Relaxed point defects in Bi12SnO20 (I23)

Each is one defect in a periodic cell, named by the atoms that it adds and removes. Nearby atoms may have rearranged, and its site needn't be the most stable one. Unless it was free, the lattice is the bulk crystal's, which may come from another functional.

Bi in place of one O atom (Bi25O39Sn2, charge -1), loosely relaxed in r2SCAN:
66
Lattice="0 0 -10.2601 0 10.2601 0 10.2601 0 0" pbc="T T T"
O 6.417 2.266 -10.158
Bi 8.465 2.789 -10.121
O 6.403 7.769 -10.119
O 3.661 7.817 -9.974
Bi 1.842 3.128 -9.898
O 9.184 0.898 -9.155
O 7.76 5.112 -8.995
O 2.665 5.155 -8.976
O 1.021 8.981 -8.946
Bi 5.273 3.152 -8.505
Bi 6.993 9.85 -8.543
Bi 4.942 6.856 -8.425
Bi 3.339 10.22 -8.251
O 8.353 8.167 -8.244
O 2.145 1.876 -8.129
O 10.173 3.58 -7.828
O 5.048 1.232 -7.702
O 0.167 6.391 -7.558
O 5.248 8.787 -7.613
O 7.162 3.063 -7.272
Bi 8.47 4.879 -7.044
Bi 1.953 5.191 -6.996
Bi 10.09 8.392 -7.035
Bi 0.236 1.714 -6.902
O 3.253 6.962 -6.838
O 7.726 0.007 -6.579
O 6.401 6.122 -6.412
O 4.055 3.931 -6.341
O 2.572 10.067 -6.307
Bi 6.977 1.775 -5.429
O 8.961 2.457 -5.182
O 1.388 2.579 -5.237
Sn 5.279 4.999 -5.248
O 8.909 7.728 -5.137
Bi 3.476 8.378 -5.088
Bi 6.965 8.509 -5.093
Bi 3.354 1.865 -4.896
O 1.635 7.602 -4.426
O 6.391 3.841 -4.1
O 4.452 6.323 -4.046
O 7.644 0.007 -3.924
Bi 2.208 5.304 -3.632
O 2.333 0.556 -3.488
Bi 10.146 1.72 -3.388
O 3.5 3.493 -3.365
Bi 8.099 5.712 -3.409
Bi 0.026 8.618 -3.278
O 6.946 7.762 -2.991
O 5.149 1.313 -2.653
O 4.306 8.823 -2.741
O 9.767 6.821 -2.416
Bi 0.041 4.238 -2.056
O 8.286 1.753 -1.854
Bi 5.189 3.267 -1.931
Bi 7.001 10.253 -1.907
O 2.896 6.049 -1.773
Bi 5.116 7.058 -1.828
Bi 3.257 0.103 -1.671
O 7.206 5.444 -1.476
O 1.431 8.863 -1.437
O 8.928 9.239 -1.184
O 1.142 1.281 -0.86
O 3.803 2.649 -0.24
Bi 1.783 6.974 -0.13
Sn 0.12 10.029 -0.109
Bi 8.291 6.79 -0.042

Bi in place of one O atom (Bi25O39Sn2, charge -3), loosely relaxed in r2SCAN:
66
Lattice="0 0 -10.2601 0 10.2601 0 10.2601 0 0" pbc="T T T"
O 6.475 2.399 -10.201
Bi 8.557 2.871 -10.208
O 6.344 7.615 -10.18
Bi 8.239 6.689 -10.15
O 3.669 8.054 -10.029
O 3.373 5.38 -9.944
Bi 2.067 3.461 -9.742
O 9.039 0.928 -9.185
O 0.968 9.136 -8.884
O 7.61 5.075 -8.81
Bi 4.757 6.825 -8.585
Bi 3.261 0.053 -8.367
Bi 5.364 3.21 -8.367
Bi 6.877 9.842 -8.425
O 8.23 8.126 -8.183
O 2.114 1.905 -8.057
O 10.031 3.497 -7.769
O 5.045 1.241 -7.701
O 0.016 6.335 -7.741
O 5.107 8.78 -7.583
O 2.99 6.997 -7.066
O 7.09 3.035 -7.034
Bi 1.71 5.057 -7.021
Bi 10.038 8.299 -7.024
Bi 0.203 1.628 -6.921
Bi 8.397 4.837 -6.869
O 7.671 10.224 -6.506
O 4.12 3.926 -6.419
O 2.506 10.082 -6.405
O 6.466 5.954 -6.066
Bi 3.37 8.349 -5.396
O 1.392 2.549 -5.296
Bi 7.037 1.623 -5.213
O 9.009 2.297 -5.064
O 8.866 7.597 -5.138
Bi 3.383 1.927 -5.046
Sn 5.199 4.808 -5.007
Bi 6.863 8.207 -5.021
O 1.464 7.727 -4.671
O 4.442 6.442 -4.168
O 6.504 3.815 -3.876
Bi 2.137 5.506 -3.901
O 7.575 10.041 -3.798
O 3.746 3.722 -3.711
O 2.441 0.73 -3.467
Bi 0.092 1.659 -3.27
Bi 8.215 5.45 -3.285
Bi 10.147 8.559 -3.209
O 6.973 7.336 -3.039
O 4.676 8.995 -2.609
O 5.224 1.418 -2.52
O 9.842 6.732 -2.309
O 2.72 6.735 -2.15
Bi 0.418 4.19 -1.999
O 8.355 1.741 -1.867
Bi 4.988 7.033 -1.899
Bi 6.98 0.04 -1.792
Bi 5.237 3.352 -1.719
Bi 3.31 0.177 -1.649
O 1.377 9.022 -1.459
O 7.414 5.096 -1.328
O 8.91 9.179 -1.138
O 1.024 1.422 -0.809
Bi 1.859 7.025 -0.256
O 3.817 2.462 -0.174
Sn 0.075 10.107 -0.102

Bi in place of one O atom (Bi25O39Sn2, charge +2, atomic moments summing to 0.7 μB), loosely relaxed in r2SCAN:
66
Lattice="0 0 -10.2601 0 10.2601 0 10.2601 0 0" pbc="T T T"
Bi 8.347 3.433 -10.229
O 6.413 2.642 -10.107
Bi 8.498 7.035 -10.068
O 3.844 7.753 -10.111
Bi 1.863 3.431 -10.033
O 9.111 1.229 -9.195
O 1.208 9.212 -9.169
O 2.619 5.091 -8.836
O 7.642 5.43 -8.799
Bi 6.959 10.166 -8.451
Bi 3.331 0.179 -8.441
Bi 5.18 3.378 -8.399
Bi 5.017 6.986 -8.366
O 8.431 8.487 -8.389
O 2.026 2.025 -8.313
O 10.143 3.916 -7.783
O 0.109 6.525 -7.7
O 5.286 8.938 -7.657
O 5.004 1.43 -7.646
Bi 0.138 1.918 -7.222
O 7.014 3.336 -7.076
O 3.194 7.119 -7.064
Bi 10.168 8.488 -6.994
Bi 8.456 5.088 -6.91
Bi 1.836 5.367 -6.895
O 7.628 0.195 -6.492
O 2.57 10.144 -6.503
O 3.955 4.038 -6.222
O 6.247 6.374 -6.194
Bi 6.759 1.961 -5.4
O 1.249 2.469 -5.291
O 8.862 7.748 -5.338
Bi 3.298 8.481 -5.274
Sn 5.138 5.15 -5.132
Bi 3.211 1.867 -5.01
O 8.768 2.453 -5.014
O 1.393 7.639 -4.985
Bi 6.905 8.403 -5.031
Bi 9.769 0.526 -4.567
O 6.292 4.025 -4.005
O 3.965 6.19 -3.91
O 2.585 0.081 -3.785
O 7.7 10.212 -3.791
Bi 2.116 5.131 -3.296
Bi 8.249 5.251 -3.242
O 7.086 7.069 -3.217
O 3.129 3.164 -3.131
Bi 0.194 8.136 -3.118
Bi 0.13 2.475 -2.626
O 5.249 1.365 -2.471
O 5.121 8.941 -2.5
O 10.181 6.159 -2.416
O 2.052 8.217 -1.955
Bi 3.371 10.1 -1.855
Bi 7.042 0.235 -1.796
O 8.384 2.095 -1.789
Bi 4.967 3.331 -1.777
Bi 5.352 6.997 -1.705
O 7.527 5.089 -1.283
O 2.703 5.288 -1.293
O 9.173 9.115 -1.168
O 1.124 1.243 -1.091
O 3.773 2.625 -0.072
Bi 1.894 7.013 -0.07
O 6.552 7.789 -0.066
Sn 10.238 0.017 -0.004

Bi in place of one O atom (Bi25O39Sn2, charge +4, atomic moments summing to 0.8 μB), loosely relaxed in r2SCAN:
66
Lattice="0 0 -10.2601 0 10.2601 0 10.2601 0 0" pbc="T T T"
Bi 8.417 3.372 -10.223
O 6.488 2.598 -10.077
Bi 1.899 3.412 -10.099
Bi 8.478 7.024 -10.104
O 3.848 7.755 -10.096
O 1.139 9.213 -9.181
O 9.198 1.223 -9.083
O 2.643 5.061 -8.88
O 7.675 5.348 -8.839
Bi 3.387 0.198 -8.425
Bi 5.227 3.389 -8.403
Bi 5.025 7.018 -8.365
O 8.426 8.442 -8.362
Bi 7.012 10.178 -8.397
O 2.066 2.067 -8.314
O 0.153 6.484 -7.81
O 10.146 3.872 -7.747
O 5.054 1.436 -7.635
O 5.305 8.977 -7.644
Bi 0.277 1.928 -7.161
Bi 0.031 8.453 -7.208
O 3.156 7.163 -7.103
O 7.023 3.385 -6.974
Bi 8.465 5.095 -6.932
Bi 1.89 5.341 -6.932
O 2.53 10.193 -6.512
O 7.62 0.306 -6.395
O 3.99 4.06 -6.236
O 6.298 6.372 -6.167
Bi 6.649 2.098 -5.274
O 8.782 8.123 -5.311
Bi 3.234 8.506 -5.276
O 1.273 2.583 -5.221
Sn 5.14 5.178 -5.118
Bi 3.225 1.873 -4.971
O 1.338 7.658 -4.978
Bi 9.255 0.156 -4.924
Bi 6.709 8.304 -4.938
O 8.709 2.33 -4.77
O 6.304 4.053 -3.987
O 3.954 6.228 -3.926
O 2.581 0.112 -3.764
O 7.534 10.132 -3.718
Bi 2.12 5.138 -3.324
Bi 8.302 5.27 -3.266
O 7.031 6.992 -3.22
O 3.173 3.199 -3.127
Bi 0.273 8.261 -3.09
Bi 0.057 2.275 -2.91
O 5.287 1.397 -2.485
O 10.194 6.292 -2.483
O 5.127 8.949 -2.478
O 2.108 8.214 -1.948
Bi 5.004 3.342 -1.764
Bi 3.36 10.141 -1.825
Bi 6.996 0.221 -1.704
O 8.511 1.935 -1.722
Bi 5.276 7.014 -1.676
O 7.675 5.025 -1.307
O 2.671 5.277 -1.31
O 1.152 1.186 -1.211
O 9.139 9.123 -1.15
Sn 10.226 0.083 -0.061
O 3.809 2.606 -0.07
Bi 1.907 6.994 -0.068
O 6.53 7.773 -0.053

Bi in place of one O atom (Bi25O39Sn2, charge -2, atomic moments summing to 0.8 μB), loosely relaxed in r2SCAN:
66
Lattice="0 0 -10.2601 0 10.2601 0 10.2601 0 0" pbc="T T T"
O 6.449 2.385 -10.228
Bi 8.525 2.876 -10.215
O 6.363 7.613 -10.216
Bi 8.258 6.692 -10.146
O 3.71 8.039 -10.064
O 3.325 5.397 -9.801
Bi 2.07 3.435 -9.722
O 9.018 0.913 -9.191
O 0.979 9.12 -8.906
O 7.62 5.089 -8.809
Bi 4.796 6.833 -8.566
Bi 3.273 0.049 -8.358
Bi 5.367 3.205 -8.376
Bi 6.9 9.856 -8.435
O 8.25 8.12 -8.198
O 2.103 1.883 -8.062
O 5.053 1.24 -7.701
O 10.038 3.517 -7.749
O 0.07 6.323 -7.673
O 5.121 8.786 -7.582
O 3.022 7.009 -7.072
O 7.093 3.031 -7.05
Bi 1.802 5.078 -7.022
Bi 10.051 8.307 -7.02
Bi 0.192 1.641 -6.924
Bi 8.402 4.828 -6.871
O 4.109 3.951 -6.451
O 7.687 10.226 -6.511
O 2.51 10.094 -6.396
O 6.439 5.975 -6.047
Bi 3.417 8.372 -5.396
O 1.37 2.578 -5.296
Bi 7.028 1.614 -5.231
O 8.888 7.587 -5.154
O 8.987 2.324 -5.063
Bi 6.891 8.196 -5.051
Bi 3.353 1.934 -5.036
Sn 5.165 4.825 -5.015
O 1.528 7.743 -4.642
O 4.269 6.4 -4.19
O 6.461 3.852 -3.862
Bi 2.119 5.543 -3.863
O 7.569 10.027 -3.803
O 3.699 3.757 -3.723
O 2.426 0.733 -3.471
Bi 0.054 1.662 -3.29
Bi 8.205 5.416 -3.274
Bi 10.175 8.56 -3.21
O 6.945 7.223 -3.105
O 4.683 8.982 -2.614
O 5.204 1.423 -2.542
O 9.897 6.686 -2.387
O 2.729 6.662 -2.097
O 8.34 1.77 -1.893
Bi 0.452 4.168 -1.914
Bi 4.984 7.04 -1.857
Bi 6.986 0.059 -1.801
Bi 3.323 0.183 -1.664
Bi 5.227 3.354 -1.733
O 1.385 9.022 -1.459
O 7.443 5.057 -1.314
O 8.923 9.18 -1.171
O 0.98 1.464 -0.801
O 3.789 2.455 -0.198
Bi 1.857 7.054 -0.208
Sn 0.073 10.113 -0.106

Sn in place of one O atom (Bi24O39Sn3, charge +2), loosely relaxed in r2SCAN:
66
Lattice="0 0 -10.2601 0 10.2601 0 10.2601 0 0" pbc="T T T"
Bi 8.3 3.416 -10.161
O 6.372 2.648 -10.089
Bi 8.476 7.025 -10.066
O 3.823 7.741 -10.099
Bi 1.875 3.449 -10.049
O 9.096 1.191 -9.162
O 1.179 9.21 -9.147
O 2.618 5.108 -8.834
O 7.63 5.415 -8.799
Bi 6.933 10.097 -8.481
Bi 3.315 0.135 -8.446
Bi 5.13 3.341 -8.392
Bi 5.002 6.945 -8.357
O 2.059 2.033 -8.332
O 8.385 8.426 -8.344
O 10.125 3.883 -7.831
O 0.096 6.519 -7.674
O 5.253 8.909 -7.664
O 5.001 1.387 -7.637
Bi 0.152 1.889 -7.279
O 7.024 3.291 -7.154
O 3.193 7.092 -7.035
Bi 8.441 5.046 -6.905
Bi 1.823 5.362 -6.896
Bi 10.13 8.481 -6.944
O 7.61 0.124 -6.517
O 2.553 10.103 -6.512
O 3.952 4.021 -6.182
O 6.234 6.384 -6.176
Bi 6.828 1.911 -5.458
O 1.276 2.423 -5.331
O 8.875 7.69 -5.284
Bi 3.305 8.458 -5.267
O 8.843 2.478 -5.233
Sn 5.128 5.161 -5.1
Bi 3.269 1.868 -5.021
O 1.39 7.63 -4.977
Bi 6.947 8.441 -4.999
Bi 9.989 0.785 -4.478
O 6.34 4.055 -4.012
O 3.931 6.186 -3.893
O 7.805 0 -3.798
O 2.562 0.108 -3.788
Bi 2.048 5.073 -3.301
Bi 8.273 5.292 -3.263
O 3.202 3.184 -3.185
O 7.082 7.093 -3.172
Bi 0.192 8.243 -3.176
O 5.278 1.377 -2.512
O 10.194 6.307 -2.479
O 5.074 8.948 -2.51
Sn 0.047 2.543 -2.359
O 2.016 8.285 -1.933
Bi 3.351 10.144 -1.852
Bi 7.063 0.234 -1.83
Bi 5.006 3.335 -1.815
O 8.386 2.058 -1.694
Bi 5.309 7.016 -1.719
O 7.641 5.072 -1.281
O 2.633 5.283 -1.302
O 9.154 9.114 -1.163
O 1.105 1.237 -1.079
O 3.768 2.635 -0.13
Bi 1.869 7.04 -0.09
O 6.528 7.774 -0.053
Sn 10.226 0.011 -0.008

Sn in place of one O atom (Bi24O39Sn3, charge +4), loosely relaxed in r2SCAN:
66
Lattice="0 0 -10.2601 0 10.2601 0 10.2601 0 0" pbc="T T T"
O 6.644 2.521 -10.23
Bi 8.36 6.967 -10.248
O 3.608 7.758 -10.18
Sn 10.191 10.242 -10.246
O 4.061 3.071 -10.147
O 9.129 1.158 -9.07
O 1.113 9.11 -9.113
O 7.745 5.245 -8.947
O 2.389 5.281 -8.947
Bi 4.991 6.818 -8.575
O 8.341 8.441 -8.551
Bi 7.006 10.171 -8.507
Bi 5.678 3.364 -8.447
Bi 3.334 9.584 -8.428
O 5.395 8.777 -7.865
O 10.226 6.652 -7.716
O 4.895 1.576 -7.592
O 0.03 4.023 -7.428
Sn 2.823 2.227 -7.25
O 3.092 7.586 -7.341
O 7.642 2.91 -7.137
Bi 8.465 5.245 -6.983
Bi 1.726 5.595 -6.971
Bi 9.958 8.628 -6.989
Bi 9.821 2.045 -6.857
O 3.923 4.042 -6.566
O 7.719 0.031 -6.524
O 2.786 0.075 -6.484
O 6.132 6.217 -6.459
O 1.791 2.494 -5.398
O 8.77 7.663 -5.383
Bi 6.953 1.756 -5.262
Sn 5.025 5.094 -5.271
Bi 3.218 8.517 -5.164
O 1.249 7.819 -5.136
Bi 6.82 8.361 -5.072
O 8.922 2.449 -4.838
Bi 3.572 1.787 -4.324
O 6.143 3.891 -4.184
O 3.863 6.232 -4.16
O 7.542 10.08 -3.829
O 2.552 0.077 -3.614
Bi 8.335 5.164 -3.425
Bi 1.74 4.9 -3.311
O 6.945 6.933 -3.316
Bi 0.013 8.37 -3.339
Bi 10.221 1.679 -3.125
O 3.067 3.14 -2.753
O 10.071 6.382 -2.713
O 4.914 8.847 -2.606
O 0.086 3.681 -2.488
O 5.209 1.355 -2.424
Bi 5.159 6.861 -2.004
O 1.848 8.238 -2.039
O 8.441 1.722 -1.868
Bi 6.927 0.019 -1.841
Bi 5.244 3.349 -1.722
Bi 3.197 9.898 -1.631
O 7.642 4.824 -1.479
O 2.429 5.292 -1.349
O 9.104 9.077 -1.156
O 1.133 1.078 -1.101
Bi 8.622 3.249 -0.268
Bi 1.627 7.003 -0.154
O 6.343 7.509 -0.196
Bi 2.034 3.533 0.001

Sn in place of one O atom (Bi24O39Sn3, charge +6), loosely relaxed in r2SCAN:
66
Lattice="0 0 -10.2601 0 10.2601 0 10.2601 0 0" pbc="T T T"
Sn 0.066 0.056 -10.205
O 6.66 2.583 -10.189
O 3.939 2.695 -10.195
Bi 8.485 6.984 -10.206
O 3.744 7.749 -10.223
O 9.126 1.129 -9.05
O 1.217 9.116 -9.131
O 7.869 5.183 -8.969
O 1.738 1.738 -8.516
Bi 5.851 3.647 -8.46
Bi 7.03 10.053 -8.503
Bi 4.928 6.965 -8.356
O 8.314 8.334 -8.41
Bi 3.173 9.935 -8.3
O 3.017 4.758 -8.111
O 0.078 6.661 -7.682
O 0.08 3.937 -7.584
O 5.359 8.91 -7.618
Sn 2.882 2.904 -7.402
O 4.724 2.155 -7.269
O 3.055 7.58 -7.3
O 7.564 2.961 -7.219
Bi 9.954 1.945 -7.101
Bi 8.636 5.176 -7.004
Bi 9.993 8.627 -6.935
O 6.074 5.779 -6.635
Bi 1.809 5.864 -6.619
O 7.762 0.037 -6.524
O 2.697 0.073 -6.306
O 2.144 2.999 -5.55
Bi 6.966 1.909 -5.349
O 8.835 7.729 -5.296
O 1.302 7.856 -5.071
Bi 3.266 8.625 -5.066
Bi 6.927 8.583 -5.108
O 8.903 2.651 -4.912
Sn 5.456 5.45 -4.812
O 3.63 6.065 -4.486
Bi 3.626 1.802 -4.428
O 5.775 3.623 -4.201
O 7.696 10.043 -3.741
O 2.584 0.072 -3.599
O 6.631 6.627 -3.632
Bi 1.901 4.926 -3.308
Bi 8.583 5.156 -3.339
Bi 0.062 8.483 -3.277
Bi 10.038 1.759 -3.243
O 2.949 3.049 -2.696
O 10.045 6.521 -2.568
O 0.04 3.736 -2.507
O 4.962 8.823 -2.535
O 5.185 1.289 -2.406
O 8.325 1.856 -1.956
O 1.855 8.311 -1.925
Bi 6.982 0.056 -1.782
Bi 5.157 6.918 -1.676
Bi 5.191 3.254 -1.64
Bi 3.331 9.992 -1.63
O 7.729 4.963 -1.434
O 2.637 5.354 -1.366
O 1.132 1.201 -1.157
O 9.182 9.179 -1.081
Bi 1.949 3.166 -0.368
Bi 8.629 3.327 -0.272
Bi 1.761 7.026 -0.209
O 6.521 7.688 -0.213

Sn in place of one O atom (Bi24O39Sn3, charge -2), loosely relaxed in r2SCAN:
66
Lattice="0 0 -10.2601 0 10.2601 0 10.2601 0 0" pbc="T T T"
Sn 0.05 0.05 -10.215
Bi 1.864 3.365 -10.069
Bi 8.412 6.995 -10.091
O 3.67 7.698 -10.126
O 9.187 1.208 -9.09
O 1.174 9.183 -9.061
O 2.309 5.258 -8.906
O 7.747 5.259 -8.905
Bi 5.572 3.434 -8.69
Bi 6.939 10.204 -8.578
Bi 4.894 6.997 -8.453
Bi 3.372 0.195 -8.4
O 1.969 1.966 -8.296
O 8.227 8.355 -8.334
O 5.263 1.36 -7.955
O 10.17 6.665 -8.005
O 5.246 8.952 -7.781
O 10.248 3.849 -7.529
O 7.246 3.187 -7.131
O 3.136 7.246 -7.082
Bi 9.973 8.543 -7.067
Bi 0.196 1.862 -6.899
Bi 8.422 5.056 -6.942
Bi 1.578 5.57 -6.836
Sn 3.554 3.55 -6.717
O 7.7 0.142 -6.597
O 2.74 10.245 -6.413
O 6.393 6.343 -6.148
Bi 6.996 1.816 -5.375
O 8.889 7.719 -5.299
Bi 3.325 8.416 -5.21
Sn 5.126 5.123 -5.144
O 1.359 2.306 -5.003
O 8.953 2.485 -5.023
O 1.361 7.741 -5.008
Bi 6.922 8.372 -5.007
Bi 3.427 1.572 -4.687
O 6.345 4.119 -3.876
O 4.12 6.389 -3.924
O 7.677 10.186 -3.844
O 2.257 10.162 -3.596
Bi 10.2 1.685 -3.326
Bi 1.811 4.889 -3.266
Bi 8.37 5.262 -3.346
Bi 0.177 8.408 -3.273
O 7.118 7.118 -3.149
O 3.182 3.133 -3.015
O 0.139 3.666 -2.563
O 10.188 6.42 -2.59
O 5.262 1.362 -2.525
O 4.967 8.884 -2.55
O 8.35 1.933 -2.042
Bi 6.993 0.174 -1.857
Bi 5.263 6.918 -1.897
O 1.934 8.216 -1.913
Bi 5.056 3.322 -1.847
Bi 3.199 9.961 -1.72
O 7.716 4.967 -1.38
O 2.483 5.241 -1.312
O 1.207 1.172 -1.081
O 9.176 9.179 -1.089
Bi 8.546 3.203 -0.299
O 6.668 2.266 -0.092
Bi 1.688 6.936 -0.062
O 6.421 7.67 -0.076
O 3.852 2.734 -0.019

Sn in place of one O atom (Bi24O39Sn3, charge -4), loosely relaxed in r2SCAN:
66
Lattice="0 0 -10.2601 0 10.2601 0 10.2601 0 0" pbc="T T T"
Sn 0.117 0.045 -10.197
O 6.654 2.284 -10.215
O 3.779 7.521 -10.153
Bi 1.839 3.282 -10.14
Bi 8.514 7.022 -10.017
O 9.214 1.197 -9.087
O 1.212 9.124 -9.073
O 2.293 5.17 -8.95
O 7.721 5.359 -8.826
Bi 5.438 3.471 -8.713
Bi 6.95 10.237 -8.614
Bi 3.39 0.148 -8.478
Bi 5.035 6.949 -8.451
O 1.844 1.841 -8.43
O 8.325 8.43 -8.335
O 5.278 1.363 -7.962
O 10.183 6.637 -7.989
O 5.278 8.928 -7.82
O 10.187 3.797 -7.592
O 7.14 3.277 -7.128
O 3.254 7.081 -7.025
Bi 10.073 8.509 -7.033
Bi 0.149 1.836 -6.898
Bi 8.406 5.073 -6.876
Bi 1.621 5.393 -6.909
O 7.681 0.216 -6.621
Sn 3.576 3.321 -6.575
O 2.686 10.057 -6.484
O 6.403 6.308 -6.133
Bi 6.852 1.858 -5.452
O 8.87 7.701 -5.362
Sn 5.106 5.1 -5.156
Bi 3.26 8.282 -5.24
O 8.819 2.538 -5.103
O 1.214 2.545 -4.969
O 1.332 7.508 -4.995
Bi 6.945 8.391 -4.943
Bi 3.022 1.268 -4.505
O 1.203 10.233 -4.225
O 6.314 4.132 -3.857
O 4.181 6.402 -3.933
O 7.725 10.179 -3.805
Bi 10.019 1.698 -3.397
Bi 1.751 4.855 -3.3
Bi 8.474 5.245 -3.26
Bi 0.181 8.435 -3.304
O 7.218 7.137 -3.132
O 3.137 3.087 -2.99
O 5.35 1.405 -2.601
O 0.096 3.699 -2.51
O 0.01 6.344 -2.51
O 5.112 8.896 -2.533
O 8.216 2.041 -1.99
O 1.971 8.368 -1.958
Bi 5.026 3.352 -1.932
Bi 5.349 6.935 -1.859
Bi 6.991 0.191 -1.824
Bi 3.347 10.123 -1.706
O 2.572 5.234 -1.388
O 7.715 5.006 -1.324
O 1.215 1.173 -1.11
O 9.187 9.231 -1.065
Bi 8.508 3.222 -0.236
Bi 1.777 6.911 -0.186
O 3.839 2.671 -0.047
O 6.503 7.659 -0.042

Sn in place of one O atom (Bi24O39Sn3, charge +3, atomic moments summing to 0.8 μB), loosely relaxed in r2SCAN:
66
Lattice="0 0 -10.2601 0 10.2601 0 10.2601 0 0" pbc="T T T"
Bi 8.335 3.406 -10.192
O 6.417 2.618 -10.092
Bi 1.894 3.476 -10.088
Bi 8.501 7.036 -10.054
O 3.853 7.755 -10.103
O 1.208 9.212 -9.175
O 9.184 1.204 -9.148
O 2.619 5.085 -8.858
O 7.63 5.402 -8.801
Bi 3.365 0.15 -8.445
Bi 5.149 3.378 -8.417
Bi 5.055 6.993 -8.369
Bi 7.008 10.174 -8.382
O 2.073 2.044 -8.349
O 8.414 8.453 -8.332
O 10.132 3.88 -7.805
O 0.117 6.52 -7.706
O 5.016 1.43 -7.633
O 5.303 8.954 -7.649
Bi 0.229 1.902 -7.292
O 6.988 3.337 -7.088
O 3.203 7.114 -7.076
Bi 10.187 8.463 -6.979
Bi 8.438 5.056 -6.909
Bi 1.859 5.371 -6.908
O 2.555 10.127 -6.524
O 7.674 0.24 -6.401
O 3.96 4.054 -6.228
O 6.265 6.392 -6.175
Bi 6.624 2.02 -5.402
O 1.177 2.407 -5.259
O 8.899 7.811 -5.268
Bi 3.311 8.476 -5.278
Sn 5.113 5.193 -5.125
Bi 3.169 1.847 -5.003
O 8.639 2.526 -4.967
O 1.395 7.643 -5.002
Bi 6.906 8.392 -4.982
Bi 9.571 0.672 -4.64
O 6.283 4.037 -4.038
O 3.926 6.208 -3.903
O 2.603 0.059 -3.794
O 7.691 10.196 -3.72
Bi 2.068 5.097 -3.315
Bi 8.285 5.258 -3.288
O 3.174 3.174 -3.155
O 7.06 7.029 -3.217
Bi 0.223 8.238 -3.174
O 5.297 1.384 -2.505
Sn 0.102 2.449 -2.473
O 10.194 6.28 -2.531
O 5.135 8.95 -2.481
O 2.06 8.237 -1.95
Bi 4.992 3.339 -1.821
Bi 3.354 10.112 -1.845
Bi 7.006 0.22 -1.74
O 8.492 1.982 -1.682
Bi 5.325 7.006 -1.707
O 7.664 5.039 -1.309
O 2.622 5.268 -1.303
O 1.116 1.126 -1.217
O 9.151 9.063 -1.145
O 3.775 2.632 -0.121
Bi 1.893 7.056 -0.069
O 6.552 7.771 -0.061
Sn 10.235 10.258 -0.038

Sn in place of one O atom (Bi24O39Sn3, charge +1, atomic moments summing to 0.7 μB), loosely relaxed in r2SCAN:
66
Lattice="0 0 -10.2601 0 10.2601 0 10.2601 0 0" pbc="T T T"
Bi 8.324 3.414 -10.175
O 6.374 2.612 -10.113
Bi 8.468 7.019 -10.072
O 3.822 7.725 -10.104
Bi 1.868 3.443 -10.021
O 9.083 1.193 -9.197
O 1.196 9.201 -9.175
O 2.607 5.121 -8.819
O 7.637 5.423 -8.786
Bi 3.319 0.139 -8.459
Bi 6.939 10.102 -8.485
Bi 5.158 3.333 -8.413
Bi 5.003 6.938 -8.352
O 8.392 8.436 -8.363
O 2.058 2.006 -8.322
O 10.139 3.887 -7.803
O 0.101 6.53 -7.655
O 5.264 8.899 -7.665
O 4.999 1.386 -7.65
Bi 0.143 1.877 -7.239
O 7.02 3.285 -7.139
O 3.206 7.087 -7.026
Bi 8.438 5.036 -6.894
Bi 1.816 5.365 -6.878
Bi 10.128 8.499 -6.933
O 7.621 0.125 -6.526
O 2.571 10.095 -6.528
O 3.973 4.009 -6.208
O 6.233 6.368 -6.186
Bi 6.856 1.907 -5.431
O 1.325 2.464 -5.364
O 8.866 7.698 -5.296
Bi 3.3 8.457 -5.266
O 8.854 2.481 -5.207
Sn 5.124 5.153 -5.102
Bi 3.298 1.885 -5.048
O 1.371 7.656 -5.007
Bi 6.938 8.446 -4.997
Bi 10.054 0.791 -4.397
O 6.334 4.046 -4.012
O 3.908 6.177 -3.918
O 2.556 0.124 -3.804
O 7.794 10.244 -3.81
Bi 2.023 5.039 -3.286
O 3.252 3.2 -3.218
Bi 8.262 5.27 -3.207
O 7.087 7.094 -3.174
Bi 0.171 8.219 -3.16
O 5.277 1.375 -2.52
O 5.058 8.945 -2.527
O 10.159 6.278 -2.404
Sn 0.039 2.615 -2.337
O 2.011 8.289 -1.934
Bi 3.344 10.152 -1.871
Bi 7.068 0.254 -1.837
O 8.349 2.088 -1.756
Bi 5.017 3.336 -1.805
Bi 5.304 7.016 -1.719
O 7.525 5.089 -1.255
O 2.647 5.268 -1.294
O 9.16 9.104 -1.158
O 1.095 1.259 -1.089
O 3.766 2.632 -0.136
Bi 1.86 7.03 -0.093
O 6.52 7.776 -0.06
Sn 10.237 0.015 -0.019
